Relaxed point defects in WNi13Al4Pd2 (P4/m)

Each is one defect in a periodic cell, named by the atoms that it adds and removes. Nearby atoms may have rearranged, and its site needn't be the most stable one. Unless it was free, the lattice is the bulk crystal's, which may come from another functional.

One Al vacancy (Al15Ni52Pd8W4, net moment 7.3 μB), relaxed in r2SCAN:
79
Lattice="0 -8.0415 7.1506 -8.0415 0 7.1506 -16.0829 -16.0829 14.3012" pbc="T T T"
Ni -0.81 -1.576 1.789
Ni -4.022 -4.019 3.576
Al -1.64 -3.235 3.611
Ni -4.849 -5.58 5.359
Ni -2.452 -4.85 5.366
Ni -5.585 -3.193 5.363
Ni -5.692 -7.206 7.151
Al -3.219 -6.371 7.151
Al -6.369 -4.824 7.151
Ni -7.21 -2.348 7.151
Ni -8.84 -9.617 8.933
Ni -6.469 -8.841 8.944
Pd -4.021 -8.041 8.948
Ni -9.609 -7.236 8.94
Ni -7.236 -6.471 8.94
Ni -4.849 -5.58 8.942
Pd -8.048 -4.022 8.932
Al -9.681 -11.276 10.69
Ni -7.208 -10.397 10.721
Al -4.827 -9.713 10.728
Ni -10.386 -8.883 10.716
W -8.039 -8.039 10.737
Ni -5.698 -7.194 10.733
Al -11.273 -6.362 10.713
Ni -8.876 -5.692 10.731
Ni -10.51 -12.892 12.515
Pd -8.048 -12.064 12.52
Ni -13.62 -11.233 12.526
Ni -11.23 -10.502 12.5
Ni -8.851 -9.617 12.512
Ni -6.474 -8.85 12.512
Pd -12.062 -8.041 12.503
Ni -9.618 -7.241 12.508
Ni -12.931 -13.594 12.56
W -16.081 -16.079 14.301
Ni -13.751 -15.197 14.301
Al -11.269 -14.405 14.301
Ni -8.882 -13.742 14.301
Ni -12.106 -12.062 14.301
Al -9.74 -11.271 14.301
Ni -15.217 -10.392 14.301
Al -12.851 -9.704 14.301
Ni -10.391 -8.881 14.301
W -16.075 -8.054 14.301
Ni -12.931 -13.594 16.042
Pd -16.035 -12.083 16.034
Ni -14.515 -16.892 16.09
Pd -12.067 -16.07 16.08
Ni -17.659 -15.283 16.094
Ni -15.279 -14.506 16.069
Ni -10.51 -12.892 16.088
Ni -13.62 -11.233 16.077
Ni -11.23 -10.502 16.102
Ni -12.063 -20.102 17.875
Ni -15.249 -18.439 17.882
Al -12.869 -17.754 17.874
Ni -18.427 -16.925 17.886
W -16.081 -16.08 17.865
Ni -13.739 -15.236 17.869
Al -19.315 -14.403 17.89
Ni -16.917 -13.733 17.871
Al -14.421 -12.858 17.867
Pd -16.035 -20.124 19.719
Ni -19.276 -18.54 19.67
Ni -16.882 -17.658 19.67
Ni -14.51 -16.883 19.658
Pd -20.108 -16.07 19.673
Ni -17.65 -15.278 19.662
Ni -15.277 -14.513 19.662
Ni -16.924 -21.79 21.452
Ni -20.101 -20.1 21.452
Al -17.736 -19.308 21.452
Al -20.918 -17.74 21.452
Ni -18.428 -16.92 21.452
Ni -18.535 -20.933 23.236
Ni -21.668 -19.276 23.239
Ni -19.276 -18.54 23.234
Al -22.463 -20.9 25.037
Ni -23.321 -22.548 26.834
